Relaxed surfaces of TiMg6O8 (Fm-3m)

Miller indices refer to the conventional cell with roughly a = 8.4 Å. A slab's termination, or an adsorbate's site, needn't be the most stable one. Unless it was free, the lattice is the bulk crystal's, which may come from another functional.

A (100) slab (18 Mg, 24 O and 3 Ti atoms), relaxed in r2SCAN with the first 15 atoms held:
45
Lattice="5.9589 0 0 0 5.9589 0 0 0 25.3869" pbc="T T F"
Mg 2.979 0 11.564
O 1.598 1.598 11.564
O 4.361 1.598 11.564
Mg 0 2.979 11.564
Ti 2.979 2.979 11.564
O 1.598 4.361 11.564
O 4.361 4.361 11.564
O 2.979 2.979 13.517
O 2.979 0 13.67
Mg 1.49 1.49 13.67
Mg 4.469 1.49 13.67
O 0 2.979 13.67
Mg 1.49 4.469 13.67
Mg 4.469 4.469 13.67
O 0 0 13.823
Mg 2.979 0 7.337
Mg 0 2.979 7.337
O 1.351 1.351 7.351
O 4.608 1.351 7.351
O 1.351 4.608 7.351
O 4.608 4.608 7.351
Ti 0 0 7.479
O 0 0 9.347
Mg 1.504 1.504 9.448
Mg 4.455 1.504 9.448
Mg 1.504 4.455 9.448
Mg 4.455 4.455 9.448
O 2.979 0 9.463
O 0 2.979 9.463
O 2.979 2.979 9.606
Ti 0 0 15.797
Mg 2.979 0 15.766
O 1.379 1.379 15.764
O 4.58 1.379 15.764
Mg 0 2.979 15.766
O 1.379 4.58 15.764
O 4.58 4.58 15.764
O 0 0 17.801
O 2.979 0 17.837
Mg 1.556 1.556 17.828
Mg 4.403 1.556 17.828
O 0 2.979 17.837
Mg 1.556 4.403 17.828
Mg 4.403 4.403 17.828
O 2.979 2.979 18.156

A (211) slab (36 Mg, 48 O and 6 Ti atoms), relaxed in r2SCAN:
90
Lattice="5.9589 0 0 0 14.5963 0 0 0 25.0211" pbc="T T F"
O 1.558 3.908 7.314
O 4.437 3.932 7.407
Mg 4.379 0.156 7.552
Mg 4.814 7.981 7.849
Ti 2.961 4.762 8.05
O 5.847 9.711 8
Mg 0.04 4.923 8.146
O 5.872 1.123 8.253
O 3.022 1.189 8.266
O 3.14 8.75 8.416
Mg 0.052 11.961 8.529
Mg 1.473 2.333 8.57
O 4.461 6.241 8.698
Mg 4.432 2.492 8.943
O 1.636 6.023 8.91
O 4.597 13.313 8.861
Mg 1.519 9.587 9.155
O 1.354 13.28 9.215
Mg 4.393 9.916 9.391
O 3.02 3.812 9.671
Ti 0.087 0 9.839
O 5.949 3.672 9.821
Mg 2.914 7.285 9.794
Mg 2.938 14.562 9.863
O 2.917 10.925 10.208
O 5.9 11.01 10.234
O 4.582 1.041 10.648
O 1.367 1.072 10.637
Mg 1.504 4.853 10.624
Mg 4.493 4.925 10.643
O 1.57 8.622 10.928
O 4.375 8.666 10.985
Mg 1.459 12.165 10.975
Mg 4.445 12.191 11.018
Mg 5.956 2.432 11.464
O 2.994 6.096 11.538
O 5.909 13.498 11.537
O 5.937 6.031 11.689
O 2.962 13.386 11.711
Ti 2.949 9.727 11.809
Mg 5.949 9.762 11.837
O 1.344 3.729 12.406
O 4.569 3.741 12.403
Mg 4.438 0.037 12.473
Mg 1.475 7.283 12.497
Mg 4.454 7.313 12.524
Mg 1.459 14.559 12.548
O 1.59 10.855 12.618
O 4.324 10.867 12.615
Mg 2.97 4.835 13.185
Ti 5.929 4.87 13.212
O 5.942 1.21 13.31
O 2.957 8.565 13.332
O 2.929 1.098 13.485
O 0.014 8.5 13.483
Mg 2.976 12.164 13.558
Mg 1.465 2.406 14.004
Mg 4.439 2.432 14.046
O 1.396 5.93 14.036
O 4.549 5.975 14.093
Mg 1.513 9.671 14.378
Mg 4.483 9.743 14.398
O 4.346 13.524 14.384
O 1.603 13.556 14.374
O 2.921 3.586 14.787
O 5.897 3.671 14.813
Ti 3.066 0 15.182
Mg 5.918 0.034 15.158
Mg 5.894 7.311 15.227
O 2.97 10.924 15.2
O 0.041 10.785 15.35
Mg 1.413 4.68 15.631
O 4.333 1.317 15.806
Mg 4.498 5.01 15.866
O 4.616 8.573 16.111
Mg 1.453 12.104 16.078
O 1.617 1.283 16.161
O 1.481 8.355 16.324
Mg 3.032 2.635 16.492
Mg 4.452 12.263 16.452
O 0.16 5.846 16.605
O 0.043 13.407 16.756
O 2.892 13.474 16.768
Mg 3.019 9.674 16.875
O 2.868 4.886 17.021
Ti 5.94 9.835 16.972
Mg 1.834 6.615 17.172
Mg 1.399 14.44 17.469
O 1.458 10.665 17.614
O 4.538 10.689 17.707

A (210) slab (36 Mg, 48 O and 6 Ti atoms), relaxed in r2SCAN with the first 30 atoms held:
90
Lattice="8.4272 0 0 -4.2136 9.4219 0 0 0 25.2693" pbc="T T F"
O 0 9.285 11.119
Mg 2.107 0 11.187
Mg 6.32 0 11.187
O -2.107 4.711 11.187
Mg 0 4.711 11.187
O 2.107 4.711 11.187
Mg 4.214 4.711 11.187
O 0 0.137 11.256
O 0 6.664 11.993
Ti 0 1.884 12.129
O 1.954 1.884 12.129
O 6.473 1.884 12.129
Mg -2.107 6.595 12.129
Mg 2.107 6.595 12.129
O 4.214 6.527 12.266
O 0 3.632 13.003
Mg 2.107 3.769 13.072
Mg 6.32 3.769 13.072
O 4.214 3.906 13.14
O -2.107 8.48 13.072
Mg 0 8.48 13.072
O 2.107 8.48 13.072
Mg 4.214 8.48 13.072
O 0 1.011 13.877
Mg 2.107 0.942 14.014
Mg 6.32 0.942 14.014
O -2.26 5.653 14.014
O 2.26 5.653 14.014
Ti 4.214 5.653 14.014
O 4.214 0.874 14.151
O 0 1.849 7.35
O 4.214 2.073 7.429
Mg 1.861 2.132 7.523
Mg 6.566 2.132 7.523
O -2.083 6.706 7.476
Mg 0 6.693 7.516
O 2.083 6.706 7.476
Mg 4.214 6.769 7.585
O 4.214 8.533 8.299
Ti 4.214 3.609 8.486
O 2.309 3.752 8.453
O 6.118 3.752 8.453
Mg -2.236 8.411 8.482
O 0 8.443 8.482
Mg 2.236 8.411 8.482
O 4.214 5.465 9.119
Mg 0 0.893 9.158
O 2.116 0.937 9.245
Mg 4.214 0.882 9.225
O 6.311 0.937 9.245
Mg -2.089 5.607 9.188
Mg 2.089 5.607 9.188
O 0 5.789 9.356
O 4.214 2.835 10.155
Mg 2.075 2.815 10.286
Mg 6.353 2.815 10.286
O -1.944 7.536 10.294
Ti 0 7.535 10.271
O 1.944 7.536 10.294
O 0 2.762 10.394
Mg 0 2.831 14.881
O 2.098 2.845 14.941
Mg 4.214 2.801 14.888
O 6.329 2.845 14.941
O 4.214 7.402 14.863
Mg -2.089 7.521 14.909
Mg 2.089 7.521 14.909
O 0 7.73 14.984
O 4.214 4.762 15.799
O 2.242 0.039 16.02
O 6.185 0.039 16.02
Mg 2.144 4.708 16.027
Mg 6.283 4.708 16.027
Ti 4.214 0.016 16.073
O 0 4.629 16.11
Mg 0 6.613 16.649
O 4.214 1.793 16.7
O -2.08 6.582 16.716
O 2.08 6.582 16.716
O 0 1.944 16.761
Mg 2.177 1.947 16.782
Mg 6.25 1.947 16.782
Mg 4.214 6.551 16.81
Ti 0 3.51 17.612
Mg -2.324 8.287 17.646
Mg 2.324 8.287 17.646
O 0 8.388 17.659
O 1.815 3.607 17.844
O 6.612 3.607 17.844
O 4.214 8.077 18.03

A (311) slab (30 Mg, 40 O and 5 Ti atoms), relaxed in r2SCAN with the first 26 atoms held:
75
Lattice="5.9589 0 0 -2.9795 9.8817 0 0 0 27.2661" pbc="T T F"
Mg 1.49 0.449 11.658
Mg 4.469 0.449 11.658
Ti 0 5.39 11.658
Mg 2.979 5.39 11.658
O -1.382 6.64 12.247
O 1.382 6.64 12.247
O 0 1.797 12.293
O 2.979 1.731 12.432
Mg 1.49 3.144 12.929
Mg 4.469 3.144 12.929
Mg 0 8.085 12.929
O 0 4.557 13.425
O 2.979 4.492 13.564
O -1.382 9.53 13.61
O 1.382 9.53 13.61
Mg 0 0.898 14.199
Ti 2.979 0.898 14.199
Mg -1.49 5.839 14.199
Mg 1.49 5.839 14.199
O 1.598 2.148 14.788
O 4.361 2.148 14.788
O 0 7.187 14.834
O 2.979 7.121 14.973
Mg 2.979 3.593 15.47
Mg -1.49 8.534 15.47
Mg 1.49 8.534 15.47
O 0 1.214 7.35
Mg 2.979 7.408 7.949
Mg 1.415 2.46 8
Mg 4.544 2.46 8
O 2.979 3.669 8.14
O -1.597 8.644 8.487
O 1.597 8.644 8.487
O 0 3.7 8.582
Ti 0 0.092 8.862
Mg 1.503 4.886 9.179
Mg 4.456 4.886 9.179
Mg 0 9.753 9.159
O 1.438 1.257 9.615
O 4.521 1.257 9.615
O 2.979 6.264 9.594
O 0 6.237 9.827
Mg -1.504 7.686 10.424
Mg 1.504 7.686 10.424
Mg 0 2.675 10.464
O 2.979 9.1 10.784
O 1.397 4.145 11.043
O 4.562 4.145 11.043
O 0 8.965 10.994
O 2.979 0.045 15.905
O 0 0.008 16.022
O 1.592 5.03 16.097
O 4.367 5.03 16.097
Mg 0 6.255 16.748
Ti 2.979 6.289 16.725
Mg 1.47 1.309 16.782
Mg 4.489 1.309 16.782
O 2.979 2.658 17.301
O -1.594 7.494 17.306
O 1.594 7.494 17.306
O 0 2.669 17.505
Mg 1.498 3.979 18.072
Mg 4.461 3.979 18.072
Mg 2.979 8.98 18.339
O 2.979 5.337 18.458
O 1.354 0.531 18.653
O 4.605 0.531 18.653
O 0 5.532 18.671
Mg 2.979 1.638 19.249
Mg -1.582 6.607 19.206
Mg 1.582 6.607 19.206
Ti 0 1.913 19.281
O 1.457 2.875 19.78
O 4.502 2.875 19.78
O 2.979 7.71 19.862
